Relaxed structures from a DFT study of these cases:
- tetrakis(dimethylamido)hafnium adsorbed on a full inhibitor layer of 3-hexyne (bound by hexyne + H* → C6H11*; 2.7 per nm²) on amorphous TiO2 with 4.1 OH per nm²
- the reaction O-[C6H11]* + Hf(NMe2)4 → O-Hf(NMe2)3* + [C6H11]NMe2 (Hf(NMe2)4 = tetrakis(dimethylamido)hafnium) at a full inhibitor layer of 3-hexyne (bound by hexyne + H* → C6H11*; 2.7 per nm²) on amorphous TiO2 with 4.1 OH per nm²
- the reaction O-H* + Hf(NMe2)4 → O-Hf(NMe2)3* + HNMe2 (Hf(NMe2)4 = tetrakis(dimethylamido)hafnium) at a full inhibitor layer of 3-hexyne (bound by hexyne + H* → C6H11*; 2.7 per nm²) on amorphous TiO2 with 4.1 OH per nm²
- tetrakis(dimethylamido)hafnium adsorbed on a full inhibitor layer of 3-hexyne (bound by hexyne + H* → C6H11*; 2.7 per nm²), less one molecule per cell, on amorphous TiO2 with 4.1 OH per nm²
- the reaction O-H* + Hf(NMe2)4 → O-Hf(NMe2)3* + HNMe2 (Hf(NMe2)4 = tetrakis(dimethylamido)hafnium) at a full inhibitor layer of 3-hexyne (bound by hexyne + H* → C6H11*; 2.7 per nm²), less one molecule per cell, on amorphous TiO2 with 4.1 OH per nm²
- the reaction O-[C6H11]* + Hf(NMe2)4 → O-Hf(NMe2)3* + [C6H11]NMe2 (Hf(NMe2)4 = tetrakis(dimethylamido)hafnium) at a full inhibitor layer of 3-hexyne (bound by hexyne + H* → C6H11*; 2.7 per nm²), less one molecule per cell, on amorphous TiO2 with 4.1 OH per nm²

They can include metastable forms and reference structures, such as a clean host or a free molecule. Learned potentials proposed many of the starting structures, and made any amorphous part.

A slab (C26H60HfN4O75Ti36), relaxed in r2SCAN+rVV10 with the first 47 atoms held:
202
Lattice="13 0 0 -6.5 11.2583 0 0 0 32.5" pbc="T T F"
O 7.145 3.862 6
O -3.152 5.491 6.403
O 4.19 3.112 6.476
O 3.922 0.177 6.751
Ti 8.773 4.061 6.781
O -2.293 8.465 6.923
O 9.6 2.466 7.042
Ti 5.65 3.967 7.07
Ti -2.344 6.75 7.476
Ti 3.905 1.723 7.724
O 5.365 5.664 7.66
Ti -2.189 10.043 7.885
O -0.652 6.258 7.987
Ti 9.406 1.253 8.396
O 8.118 4.448 8.43
O 4.618 8.38 8.356
O 4.009 11.092 8.418
O 5.609 2.754 8.466
O 7.615 0.843 8.588
O 2.293 1.978 8.579
O -0.467 9.516 8.633
O -3.709 9.711 8.83
Ti 5.281 6.845 9.042
O 4.681 0.531 9.054
O -3.212 6.684 9.059
O 7.301 7.459 9.077
O 1.489 4.777 9.332
O 6.505 10.214 9.358
Ti 4.756 9.804 9.48
Ti 6.247 1.338 9.596
Ti 8.244 5.801 9.605
Ti 0.101 5.889 9.558
Ti -5.105 9.102 9.731
O 9.809 2.031 9.945
O 3.756 6.204 9.909
Ti 1.299 1.832 10.098
Ti 0.307 9.35 10.187
O 2.165 9.78 10.227
O -0.526 1.768 10.281
O 6.402 5.481 10.282
O 0.693 7.411 10.531
Ti 2.87 4.807 10.566
O -1.097 5.112 10.661
O 4.293 3.589 10.766
O 5.373 8.192 10.752
O -0.17 11.157 10.923
O 1.778 0.325 10.963
O 6.78 2.577 11.064
Ti 10.988 1.415 11.195
O 8.9 5.035 11.155
O 1.804 3.083 11.341
O -1.39 8.986 11.257
O 4.385 10.719 11.27
Ti 5.8 4.266 11.448
O -4.386 8.764 11.432
Ti -2.454 4.944 11.834
Ti 2.664 10.136 11.961
O 10.699 3.046 12.143
O 1.96 5.513 12.103
O 8.763 0.725 12.158
Ti 1.521 7.297 12.289
Ti -2.829 8.567 12.328
O 4.684 5.613 12.367
Ti 5.083 7.527 12.378
O 3.129 8.139 12.359
O 0.934 9.357 12.433
O -2.44 6.756 12.523
Ti -0.759 10.42 12.607
Ti 2.138 0.067 12.728
Ti 7.442 1.848 12.669
O -2.703 10.607 12.731
O 6.806 7.002 12.997
O 11.907 1.171 13.097
Ti 1.858 3.389 13.211
O 6.308 3.891 13.31
O 6.231 0.748 13.45
O 5.447 8.967 13.543
O 2.159 1.636 13.573
O -5.59 10.339 13.645
O -2.219 4.738 13.783
O 0.51 6.897 13.846
Ti -1.484 2.981 13.879
O -1.174 9.113 13.912
O 0.244 3.637 13.961
H 0.265 5.965 13.965
Ti 7.324 8.36 14.046
O 3.47 10.501 14.034
Ti 5.408 10.818 13.993
O 8.351 2.614 14.113
O -3.77 8.172 14.063
O 3.228 4.012 14.234
Ti 4.742 4.971 14.19
Ti -2.918 6.429 14.431
O 4.299 6.692 14.68
H 7.079 0.375 14.88
Ti 7.463 4.179 15.032
O 8.543 5.603 15.014
Ti -0.382 8.267 15.285
H -2.962 10.263 15.321
O 10.714 2.406 15.374
O 7.817 0.338 15.521
O -1.599 6.817 15.53
O 1.385 8.837 15.472
O 5.869 4.738 15.646
Ti 2.68 10.051 15.65
H 1.205 1.577 15.73
O 6.771 8.032 15.728
O 5.814 11.244 15.673
Ti 8.991 1.868 15.801
H 3.797 1.385 15.95
Ti 5.028 7.571 16.116
H 5.284 0.517 16.346
O 4.008 9.034 16.385
C -2.989 10.527 16.383
O 8.084 3.198 16.522
C 4.223 0.607 16.588
H -0.543 3.206 16.685
O -1.069 9.163 16.702
H -4.04 10.593 16.67
C -0.14 0.388 16.846
C 0.846 1.519 16.759
O 9.672 0.342 16.879
H 1.132 3.63 17.059
C -2.33 9.418 17.142
C 0.348 2.889 17.223
H 10.568 0.354 17.257
H 1.709 1.249 17.374
H 0.036 5.734 17.49
H 2.354 7.108 17.538
H 4.154 0.934 17.628
O 4.869 6.634 17.647
H 8.132 6.886 17.788
H 5.53 3.889 17.855
H 5.352 10.17 17.934
C 6.021 11.025 17.992
H -4.855 9.381 18.102
H 1.66 9.655 18.098
H 3.915 3.284 18.218
C -2.829 8.692 18.151
H 10.125 2.822 18.297
H 0.105 2.89 18.286
C 2.621 6.355 18.278
C 3.918 6.046 18.418
H 0.594 11.036 18.385
C 0.141 6.119 18.507
H 0.006 7.202 18.462
H -2.17 7.934 18.57
C 4.815 3.719 18.66
C -4.212 8.738 18.707
C 8.18 7.337 18.781
C 0.996 10.123 18.844
H 8.173 4.259 18.909
H 0.154 9.431 18.99
H -0.677 5.704 19.1
C 1.503 5.777 19.097
H 1.609 4.69 19.18
H 7.166 7.36 19.186
C 0.062 0.138 19.343
H 1.157 0.062 19.336
H 10.469 1.401 19.308
C 10.11 2.433 19.33
H 5.247 2.993 19.353
C 4.475 5.033 19.367
H 8.786 6.69 19.418
H -0.152 1.187 19.569
H -4.199 9.169 19.718
H 5.376 5.452 19.825
N 8.798 2.507 19.924
H 10.846 3.034 19.89
C 8.295 3.866 19.928
H 3.052 8.78 19.941
H -1.47 10.994 19.939
H 1.551 6.157 20.125
N 1.701 10.402 20.075
H 3.963 1.127 20.179
H 3.754 4.858 20.169
H 6.186 9.46 20.242
H 7.319 3.92 20.419
C 5.988 10.515 20.445
H 8.978 4.543 20.467
H 4.904 10.64 20.518
C 2.312 9.216 20.629
C 4.714 0.485 20.668
H 1.562 8.433 20.824
Hf 7.851 0.971 20.888
N 5.838 1.254 21.155
H 6.421 10.762 21.414
H -2.302 11.216 21.486
H 2.813 9.448 21.57
H 4.749 3.004 21.662
C 5.42 2.257 22.114
H 10.381 2.145 22.385
H 6.283 2.795 22.522
N 8.723 0.91 22.717
H 4.884 1.81 22.965
C 9.92 1.566 23.188
H 0.666 10.919 23.379
H 10.662 0.84 23.554
C 8.082 0.128 23.754
H 9.709 2.255 24.021
H 2.237 10.582 24.121
H 7.806 0.745 24.622

A slab (C26H60HfN4O75Ti36), relaxed in r2SCAN+rVV10 with the first 47 atoms held:
202
Lattice="13 0 0 -6.5 11.2583 0 0 0 32.5" pbc="T T F"
O 7.145 3.862 6
O -3.152 5.491 6.403
O 4.19 3.112 6.476
O 3.922 0.177 6.751
Ti 8.773 4.061 6.781
O -2.293 8.465 6.923
O 9.6 2.466 7.042
Ti 5.65 3.967 7.07
Ti -2.344 6.75 7.476
Ti 3.905 1.723 7.724
O 5.365 5.664 7.66
Ti -2.189 10.043 7.885
O -0.652 6.258 7.987
Ti 9.406 1.253 8.396
O 8.118 4.448 8.43
O 4.618 8.38 8.356
O 4.009 11.092 8.418
O 5.609 2.754 8.466
O 7.615 0.843 8.588
O 2.293 1.978 8.579
O -0.467 9.516 8.633
O -3.709 9.711 8.83
Ti 5.281 6.845 9.042
O 4.681 0.531 9.054
O -3.212 6.684 9.059
O 7.301 7.459 9.077
O 1.489 4.777 9.332
O 6.505 10.214 9.358
Ti 4.756 9.804 9.48
Ti 6.247 1.338 9.596
Ti 8.244 5.801 9.605
Ti 0.101 5.889 9.558
Ti -5.105 9.102 9.731
O 9.809 2.031 9.945
O 3.756 6.204 9.909
Ti 1.299 1.832 10.098
Ti 0.307 9.35 10.187
O 2.165 9.78 10.227
O -0.526 1.768 10.281
O 6.402 5.481 10.282
O 0.693 7.411 10.531
Ti 2.87 4.807 10.566
O -1.097 5.112 10.661
O 4.293 3.589 10.766
O 5.373 8.192 10.752
O -0.17 11.157 10.923
O 1.778 0.325 10.963
Ti 10.99 1.44 11.199
O 6.767 2.54 11.163
O 8.907 5.052 11.158
O 4.365 10.766 11.237
O 1.793 3.088 11.333
O -1.372 8.975 11.252
Ti 5.824 4.224 11.431
O -4.414 8.78 11.448
Ti -2.445 4.943 11.836
Ti 2.644 10.196 11.962
O 1.951 5.502 12.109
O 10.612 3.044 12.19
O 8.727 0.763 12.267
O 4.664 5.588 12.315
Ti 1.522 7.301 12.279
O 3.123 8.13 12.321
Ti -2.822 8.598 12.293
Ti 5.071 7.52 12.363
O 0.933 9.358 12.434
O -2.418 6.776 12.486
Ti -0.719 10.444 12.622
Ti 2.178 0.096 12.727
O -2.673 10.608 12.702
Ti 7.427 1.892 12.884
O 6.803 6.952 12.961
O 11.959 1.2 13.066
Ti 1.857 3.427 13.213
O 6.273 3.902 13.367
O 5.564 8.989 13.411
O 6.227 0.731 13.512
O 2.24 1.674 13.537
O -5.539 10.396 13.704
O -2.087 4.79 13.776
O 0.472 6.876 13.826
O 3.562 10.382 13.841
Ti -1.501 2.967 13.897
H 0.184 5.953 13.91
Ti 5.486 10.828 13.909
O 0.271 3.584 14.004
O -3.73 8.199 14.026
Ti 7.357 8.331 13.959
O -1.158 9.137 13.96
Ti 4.712 5.029 14.109
O 3.211 4.069 14.272
Ti -2.841 6.471 14.373
O 8.138 2.569 14.496
O 4.268 6.771 14.528
O 8.584 5.635 14.781
Ti 7.438 4.324 15.065
O 10.647 2.385 15.323
Ti -0.335 8.256 15.267
O 1.494 8.754 15.289
H 2.963 0.284 15.424
Ti 2.934 9.728 15.426
H -1.806 11.229 15.44
O 5.872 5.161 15.621
O -1.596 6.883 15.572
O 6.84 7.963 15.65
O 5.607 11.193 15.649
H 1.117 1.403 15.69
C 3.807 0.048 16.068
O 8.705 0.163 16.061
Ti 5.211 7.253 16.075
H -3.195 9.214 16.134
Ti 9.022 2.149 16.338
O 4.17 8.789 16.283
H 1.354 11.209 16.478
H -0.422 3.125 16.624
H 3.946 0.892 16.748
C 0.785 1.313 16.726
O 8.093 3.732 16.7
H 2.966 5.466 16.694
C 12.753 0.225 16.814
O -0.698 9.169 16.814
C -2.938 10.01 16.838
H 6.321 0.543 17.217
H 6.154 2.315 17.217
C 0.366 2.691 17.242
H 1.21 3.376 17.184
H -3.725 7.004 17.152
H 1.653 0.99 17.307
H 3.454 3.163 17.256
H -3.786 10.114 17.519
H 11.085 2.847 17.563
H 7.742 6.21 17.557
C -1.713 9.61 17.595
C 6.523 1.464 17.791
O 10.206 2.54 17.807
H 4.866 4.066 17.824
C 3.054 5.247 17.767
O 4.934 6.727 17.802
H 5.22 10.014 17.871
C 5.975 10.791 17.927
C 3.795 3.921 17.965
C 8.668 6.605 17.979
N 7.933 1.623 18.117
H 2.032 5.186 18.144
H 0.04 2.65 18.284
C 3.778 6.382 18.427
H 1.624 10.77 18.413
H -1.733 6.497 18.482
H 8.399 7.469 18.612
H 5.906 1.377 18.694
N 9.37 5.595 18.736
C 8.393 0.47 18.888
C -1.534 9.749 18.915
H 9.476 0.5 19.011
H 3.641 3.543 18.979
Hf 8.694 3.678 19.013
H 0.744 7.624 19.099
H -5.229 10.832 19.071
C -6.305 10.972 19.229
C -2.397 6.131 19.279
H -0.572 9.46 19.323
H -2.966 11.235 19.496
H 0.093 0.738 19.602
C 3.417 7 19.558
H 11.201 1.795 19.735
H 6.791 6.084 19.825
H 7.933 0.451 19.883
H -1.865 5.37 19.855
H -2.589 6.99 19.944
H 4.058 7.803 19.91
C -2.55 10.293 19.875
H 6.339 8.961 19.952
H -3.403 9.606 19.962
N 6.967 3.999 20.078
C 1.06 7.648 20.145
H 1.869 5.651 20.171
C 6.212 9.992 20.291
H 5.314 5.284 20.363
C 2.211 6.669 20.378
H 1.37 8.671 20.373
C 6.407 5.281 20.455
H 5.151 10.146 20.505
N 9.845 3.125 20.622
H 6.839 1.987 20.683
C 11.039 2.315 20.678
H 5.282 2.837 20.65
H 0.193 7.409 20.766
H -1.062 2.919 20.897
C 6.358 2.95 20.864
H 6.763 10.115 21.225
H -1.125 11.238 21.209
C -1.953 10.527 21.258
H 2.488 6.685 21.437
H 10.973 1.557 21.475
H 6.641 5.526 21.506
H -1.564 9.594 21.673
H 6.446 3.158 21.943
C 9.601 3.72 21.926
H 8.709 4.347 21.91
H -2.695 10.922 21.954
H 10.449 4.35 22.24
H 9.47 2.951 22.702

A slab (C18H36O75Ti36), relaxed in r2SCAN+rVV10 with the first 47 atoms held:
165
Lattice="13 0 0 -6.5 11.2583 0 0 0 30" pbc="T T F"
O 7.145 3.862 6
O -3.152 5.491 6.403
O 4.19 3.112 6.476
O 3.922 0.177 6.751
Ti 8.773 4.061 6.781
O -2.293 8.465 6.923
O 9.6 2.466 7.042
Ti 5.65 3.967 7.07
Ti -2.344 6.75 7.475
Ti 3.905 1.723 7.724
O 5.365 5.664 7.66
Ti -2.189 10.043 7.885
O -0.652 6.258 7.987
Ti 9.406 1.253 8.396
O 8.118 4.448 8.43
O 4.618 8.38 8.356
O 4.009 11.092 8.418
O 5.609 2.754 8.466
O 7.615 0.843 8.588
O 2.293 1.978 8.579
O -0.467 9.516 8.633
O -3.709 9.711 8.83
Ti 5.281 6.845 9.042
O 4.681 0.531 9.054
O -3.212 6.684 9.059
O 7.301 7.459 9.077
O 1.489 4.777 9.332
O 6.505 10.214 9.357
Ti 4.756 9.804 9.48
Ti 6.247 1.338 9.596
Ti 8.244 5.801 9.605
Ti 0.101 5.889 9.558
Ti -5.105 9.102 9.731
O 9.809 2.031 9.945
O 3.756 6.204 9.909
Ti 1.299 1.832 10.098
Ti 0.307 9.35 10.187
O 2.165 9.78 10.227
O -0.526 1.768 10.281
O 6.402 5.481 10.282
O 0.693 7.411 10.531
Ti 2.87 4.807 10.566
O -1.097 5.112 10.661
O 4.293 3.589 10.766
O 5.373 8.192 10.752
O -0.17 11.157 10.923
O 1.778 0.325 10.963
O 6.781 2.544 11.095
O 8.887 5.017 11.145
Ti 10.98 1.431 11.199
O -1.4 8.98 11.232
O 1.809 3.088 11.328
O 4.396 10.728 11.281
Ti 5.835 4.22 11.428
O -4.398 8.849 11.456
Ti -2.464 4.957 11.82
Ti 2.643 10.202 11.95
O 8.778 0.767 12.145
O 10.674 3.064 12.146
O 1.981 5.505 12.116
Ti 1.517 7.296 12.287
Ti -2.808 8.606 12.32
O 4.741 5.577 12.401
Ti 5.079 7.496 12.359
O 3.124 8.108 12.368
O 0.923 9.359 12.424
O -2.519 6.774 12.494
Ti -0.723 10.465 12.605
Ti 2.14 0.052 12.717
O -2.675 10.653 12.733
Ti 7.477 1.901 12.81
O 6.827 7.021 12.967
O 11.899 1.199 13.097
Ti 1.891 3.403 13.192
O 6.382 3.821 13.303
O 6.314 0.709 13.491
O 2.17 1.633 13.529
O 5.425 8.941 13.535
O -5.637 10.379 13.68
O -2.164 4.789 13.761
O 0.422 6.864 13.804
Ti -1.448 3.026 13.858
O 0.285 3.66 13.942
H 0.167 5.93 13.892
O -1.235 9.073 13.863
O 3.428 10.465 13.927
Ti 5.387 10.806 13.91
Ti 7.311 8.371 14.028
O -3.794 8.2 14.072
O 3.27 3.978 14.237
Ti 4.806 4.9 14.21
O 8.361 2.504 14.315
Ti -2.97 6.448 14.399
O 4.364 6.612 14.752
O 8.527 5.579 14.942
Ti 7.524 4.09 15.093
Ti -0.459 8.228 15.215
O 1.382 8.753 15.242
O 10.846 2.513 15.404
H 5.277 0.974 15.452
H 1.011 1.358 15.468
Ti 2.694 9.852 15.483
O -1.677 6.854 15.557
O 5.881 4.572 15.677
O 6.773 8.019 15.722
O 5.544 11.179 15.655
H 3.832 1.788 16.043
O 8.442 0.215 16.25
Ti 5.066 7.537 16.155
Ti 9.315 2.041 16.306
C 4.707 1.209 16.352
O 3.943 8.957 16.401
H -2.854 10.579 16.443
C 0.895 1.199 16.539
O -0.826 9.281 16.648
C 12.821 0.169 16.749
O 8.195 3.353 16.68
H 7.703 0.079 16.887
H 1.844 0.785 16.887
H -0.316 2.965 16.93
H 5.321 1.844 16.993
H 1.429 3.244 16.98
C -2.202 11.184 17.08
C 0.639 2.536 17.237
H 3.106 4.983 17.24
C -1.017 10.331 17.45
O 4.939 6.696 17.744
O 10.126 1.707 17.881
H 5.266 10.055 17.906
C 6.083 10.77 17.894
H 3.732 0.17 17.984
H 10.969 1.231 17.958
H 0.623 2.422 18.323
H 5.162 3.996 18.271
C 3.283 5.078 18.318
H 3.744 2.974 18.546
H -4.748 9.202 18.483
C -0.183 10.567 18.486
H 7.243 2.02 18.64
C 3.88 6.427 18.567
H 0.625 9.853 18.644
C 4.197 3.941 18.777
H 2.311 5.005 18.808
H 1.21 0.346 19.012
C -6.049 10.825 19.108
C -5.373 9.468 19.338
H 5.164 0.872 19.377
C 6.125 0.373 19.522
C 3.512 7.333 19.481
H 4.084 8.259 19.503
H 6.885 8.675 19.457
C 7.235 1.423 19.555
H 8.22 0.965 19.656
H 4.367 3.993 19.854
H 6.351 11.082 19.989
H -4.749 9.487 20.233
H 7.096 2.113 20.389
H 1.896 6.254 20.375
H 1.689 7.991 20.359
C 2.432 7.196 20.503
H -0.427 11.144 20.503
C 2.977 7.291 21.93
H 3.679 6.48 22.128
H 3.51 8.232 22.08
H 2.172 7.239 22.665

A slab (C26H60HfN4O75Ti36), relaxed in r2SCAN+rVV10 with the first 47 atoms held:
202
Lattice="13 0 0 -6.5 11.2583 0 0 0 32.5" pbc="T T F"
O 7.145 3.862 6
O -3.152 5.491 6.403
O 4.19 3.112 6.476
O 3.922 0.177 6.751
Ti 8.773 4.061 6.781
O -2.293 8.465 6.923
O 9.6 2.466 7.042
Ti 5.65 3.967 7.07
Ti -2.344 6.75 7.476
Ti 3.905 1.723 7.724
O 5.365 5.664 7.66
Ti -2.189 10.043 7.885
O -0.652 6.258 7.987
Ti 9.406 1.253 8.396
O 8.118 4.448 8.43
O 4.618 8.38 8.356
O 4.009 11.092 8.418
O 5.609 2.754 8.466
O 7.615 0.843 8.588
O 2.293 1.978 8.579
O -0.467 9.516 8.633
O -3.709 9.711 8.83
Ti 5.281 6.845 9.042
O 4.681 0.531 9.054
O -3.212 6.684 9.059
O 7.301 7.459 9.077
O 1.489 4.777 9.332
O 6.505 10.214 9.358
Ti 4.756 9.804 9.48
Ti 6.247 1.338 9.596
Ti 8.244 5.801 9.605
Ti 0.101 5.889 9.558
Ti -5.105 9.102 9.731
O 9.809 2.031 9.945
O 3.756 6.204 9.909
Ti 1.299 1.832 10.098
Ti 0.307 9.35 10.187
O 2.165 9.78 10.227
O -0.526 1.768 10.281
O 6.402 5.481 10.282
O 0.693 7.411 10.531
Ti 2.87 4.807 10.566
O -1.097 5.112 10.661
O 4.293 3.589 10.766
O 5.373 8.192 10.752
O -0.17 11.157 10.923
O 1.778 0.325 10.963
O 6.775 2.548 11.133
Ti 10.987 1.424 11.192
O 8.886 5.031 11.155
O 1.808 3.089 11.331
O -1.391 8.979 11.251
O 4.378 10.737 11.258
Ti 5.822 4.231 11.432
O -4.391 8.804 11.445
Ti -2.46 4.952 11.821
Ti 2.649 10.18 11.962
O 10.685 3.052 12.139
O 1.96 5.513 12.109
O 8.76 0.77 12.192
O 4.687 5.589 12.324
Ti 1.517 7.305 12.292
O 3.117 8.138 12.326
Ti -2.811 8.598 12.326
Ti 5.063 7.521 12.366
O 0.921 9.364 12.433
O -2.455 6.768 12.5
Ti -0.726 10.46 12.623
Ti 2.142 0.069 12.729
O -2.684 10.646 12.715
Ti 7.466 1.885 12.812
O 6.785 6.968 13.001
O 11.948 1.195 13.076
Ti 1.879 3.408 13.196
O 6.291 3.871 13.364
O 6.289 0.725 13.509
O 5.485 8.978 13.465
O 2.147 1.651 13.553
O -5.583 10.363 13.695
Ti -1.43 3.007 13.84
O -2.174 4.754 13.756
O 0.524 6.921 13.882
O -1.24 9.107 13.91
O 3.485 10.446 13.889
Ti 5.421 10.82 13.932
O 0.281 3.676 13.966
H 0.246 5.996 13.983
Ti 7.304 8.34 14.028
Ti 4.74 5.003 14.127
O -3.796 8.154 14.058
O 3.254 4.012 14.229
O 8.318 2.602 14.33
Ti -2.918 6.429 14.393
O 4.229 6.738 14.549
O 8.572 5.538 14.956
Ti 7.405 4.219 15.1
Ti -0.431 8.288 15.273
O 1.312 8.97 15.338
O 10.838 2.427 15.36
H 2.825 0.354 15.51
O -1.611 6.809 15.507
Ti 2.767 9.94 15.513
H -1.962 11.193 15.534
O 5.855 5.03 15.63
O 6.733 7.977 15.703
O 5.606 11.183 15.665
H 0.837 1.685 15.853
Ti 9.193 2.062 16.067
Ti 5.026 7.398 16.073
H -3.48 9.243 16.129
C 3.646 0.042 16.153
O 8.828 0.318 16.261
O 3.995 8.884 16.305
H 2.729 5.598 16.425
H 2.931 3.202 16.743
O 7.915 3.356 16.698
O -0.995 9.07 16.816
C 12.651 0.237 16.871
H 3.826 0.851 16.864
C 0.594 1.411 16.882
C -3.189 9.991 16.871
H -3.669 6.947 17.02
H -0.772 3.092 17.132
H 6.252 1.725 17.192
H 1.531 1.089 17.344
H 4.44 3.89 17.353
C 3.362 3.842 17.515
C 2.754 5.248 17.464
H -4.043 10.123 17.539
C 0.067 2.626 17.647
C -2.006 9.465 17.621
H 0.846 3.379 17.744
H 7.774 6.406 17.672
O 4.69 6.648 17.699
H 6.266 0.052 17.789
H 1.715 5.235 17.798
H 5.104 9.975 17.829
O 9.854 2.33 17.86
C 8.816 6.614 17.93
H -1.582 5.995 17.966
C 5.824 10.775 17.955
C 6.24 1.101 18.084
H 10.767 2.115 18.077
C 3.532 6.24 18.279
H 3.187 3.382 18.49
N 9.448 5.459 18.527
H 8.189 0.991 18.557
H 5.305 1.28 18.616
H -4.171 7.479 18.614
H -0.236 2.351 18.662
Hf 8.447 3.717 18.902
C -2.168 5.733 18.86
N 7.373 1.443 18.967
C -1.832 9.444 18.951
H 0.517 7.403 19.188
H 0.887 0.195 19.256
H -1.711 4.86 19.334
H 7.254 8.905 19.344
H -0.88 9.061 19.308
C 6.433 10.919 19.312
C 3.196 6.685 19.496
H -2.084 6.584 19.551
H -3.743 10.184 19.559
H 5.432 2.971 19.694
N 6.81 4.559 19.834
H 1.624 5.289 19.911
H 12.295 0.268 19.965
H 10.377 1.326 19.986
H 6.024 6.514 19.997
H 3.853 7.415 19.96
C 6.621 9.548 19.96
C -2.769 9.954 19.993
H 4.713 4.535 20.054
H 5.658 9.044 20.065
C 5.586 3.898 20.241
H 7.773 6.391 20.248
C 0.863 7.28 20.217
H 0.495 11.011 20.212
C 7.186 0.829 20.294
C 1.994 6.253 20.273
C 6.821 5.889 20.42
H -2.382 10.907 20.386
N 9.567 3.181 20.553
H 1.207 8.256 20.57
H 6.335 1.295 20.788
C 10.469 2.082 20.769
H 11.525 2.404 20.811
H 0.01 6.975 20.828
H 8.071 1.003 20.903
H -3.43 8.068 20.855
H 7.072 9.629 20.95
C -2.939 8.991 21.169
H 5.59 3.665 21.32
H 2.285 6.092 21.316
H 6.657 5.841 21.51
H 8.941 4.926 21.554
H -1.968 8.721 21.591
H 10.27 1.575 21.729
C 9.581 4.058 21.708
H -2.402 4.429 21.916
H -3.537 9.441 21.963
H 9.234 3.54 22.617

A slab (C18H36O75Ti36), relaxed in r2SCAN+rVV10 with the first 47 atoms held:
165
Lattice="13 0 0 -6.5 11.2583 0 0 0 30" pbc="T T F"
O 7.145 3.862 6
O -3.152 5.491 6.403
O 4.19 3.112 6.476
O 3.922 0.177 6.751
Ti 8.773 4.061 6.781
O -2.293 8.465 6.923
O 9.6 2.466 7.042
Ti 5.65 3.967 7.07
Ti -2.344 6.75 7.475
Ti 3.905 1.723 7.724
O 5.365 5.664 7.66
Ti -2.189 10.043 7.885
O -0.652 6.258 7.987
Ti 9.406 1.253 8.396
O 8.118 4.448 8.43
O 4.618 8.38 8.356
O 4.009 11.092 8.418
O 5.609 2.754 8.466
O 7.615 0.843 8.588
O 2.293 1.978 8.579
O -0.467 9.516 8.633
O -3.709 9.711 8.83
Ti 5.281 6.845 9.042
O 4.681 0.531 9.054
O -3.212 6.684 9.059
O 7.301 7.459 9.077
O 1.489 4.777 9.332
O 6.505 10.214 9.357
Ti 4.756 9.804 9.48
Ti 6.247 1.338 9.596
Ti 8.244 5.801 9.605
Ti 0.101 5.889 9.558
Ti -5.105 9.102 9.731
O 9.809 2.031 9.945
O 3.756 6.204 9.909
Ti 1.299 1.832 10.098
Ti 0.307 9.35 10.187
O 2.165 9.78 10.227
O -0.526 1.768 10.281
O 6.402 5.481 10.282
O 0.693 7.411 10.531
Ti 2.87 4.807 10.566
O -1.097 5.112 10.661
O 4.293 3.589 10.766
O 5.373 8.192 10.752
O -0.17 11.157 10.923
O 1.778 0.325 10.963
O 6.785 2.575 11.063
Ti 10.99 1.42 11.202
O 8.904 5.039 11.156
O 1.807 3.078 11.347
O -1.386 8.985 11.274
O 4.385 10.722 11.274
Ti 5.804 4.261 11.442
O -4.382 8.753 11.425
Ti -2.452 4.946 11.839
Ti 2.664 10.135 11.961
O 10.707 3.05 12.148
O 1.957 5.525 12.097
O 8.761 0.724 12.155
Ti 1.511 7.3 12.295
Ti -2.834 8.572 12.331
O 4.682 5.59 12.36
Ti 5.074 7.504 12.368
O 3.12 8.137 12.353
O 0.923 9.359 12.423
O -2.437 6.761 12.53
Ti -0.756 10.428 12.614
Ti 2.134 0.064 12.721
Ti 7.451 1.855 12.67
O -2.705 10.61 12.729
O 6.804 6.984 12.967
O 11.914 1.174 13.112
Ti 1.862 3.367 13.218
O 6.324 3.884 13.309
O 6.235 0.762 13.45
O 5.436 8.944 13.533
O 2.125 1.617 13.599
O -5.604 10.309 13.587
O -2.211 4.746 13.789
O 0.469 6.873 13.848
Ti -1.458 2.985 13.885
H 0.196 5.944 13.934
O 0.255 3.669 13.965
Ti 7.317 8.334 14.024
O -1.185 9.162 13.965
O 3.484 10.515 14.024
Ti 5.41 10.788 13.978
O 8.391 2.628 14.1
O -3.778 8.174 14.061
O 3.246 3.99 14.215
Ti 4.76 4.941 14.187
Ti -2.928 6.429 14.43
O 4.332 6.682 14.637
H 7.077 0.394 14.92
Ti 7.474 4.165 15.044
O 8.528 5.604 15.005
O 1.421 8.827 15.24
Ti -0.362 8.238 15.256
O 10.785 2.423 15.4
O 7.847 0.354 15.519
H 1.866 0.001 15.611
O -1.637 6.852 15.552
Ti 2.656 10.039 15.627
O 5.864 4.688 15.657
O 6.765 7.992 15.702
O 5.86 11.081 15.686
Ti 9.046 1.875 15.77
Ti 5.015 7.557 16.085
H 0.836 2.265 16.212
O 3.963 8.996 16.349
H 4.774 0.289 16.532
O 8.133 3.183 16.522
C 1.533 0.252 16.618
H 2.562 2.173 16.558
H 0.869 4.799 16.599
H 2.383 6.792 16.716
O 9.763 0.372 16.835
C 1.586 1.763 16.824
O -0.644 9.151 16.817
C 6.642 10.986 16.803
H 10.709 0.393 17.032
H 6.066 1.309 17.185
H -4.29 11.004 17.307
C 5.197 0.705 17.449
C 2.511 5.915 17.351
C 1.282 5.097 17.572
O 4.756 6.573 17.586
H 1.638 8.575 17.778
C -0.048 9.792 17.838
H 4.452 1.367 17.895
H 1.375 2.004 17.868
C 3.735 5.707 17.862
H -0.082 6.78 17.875
H 5.104 10.149 17.944
C 6.124 10.521 17.95
H 1.527 4.171 18.091
H 5.024 4.099 18.273
C 1.187 9.44 18.256
H -0.705 5.238 18.443
C 0.201 5.843 18.358
C -0.926 10.853 18.432
C 4.177 4.595 18.759
H -1.84 10.351 18.772
H 3.378 3.859 18.857
H 2.676 10.747 19.054
H -5.126 10.761 19.168
H 6.054 0.023 19.312
C 6.826 10.468 19.266
H 0.555 6.088 19.361
C 1.958 10 19.412
H 3.401 8.378 19.472
H 6.822 9.435 19.631
H -0.324 1.151 19.995
H 5.404 5.839 20.042
C 4.602 5.107 20.137
C 2.717 8.897 20.15
H 1.297 10.527 20.104
C 12.637 0.104 20.301
H 5.086 11.088 20.411
H 3.764 5.586 20.647
H 2.029 8.151 20.553
H 4.96 4.288 20.761
H 3.301 9.303 20.978
H 0.113 0.013 21.279
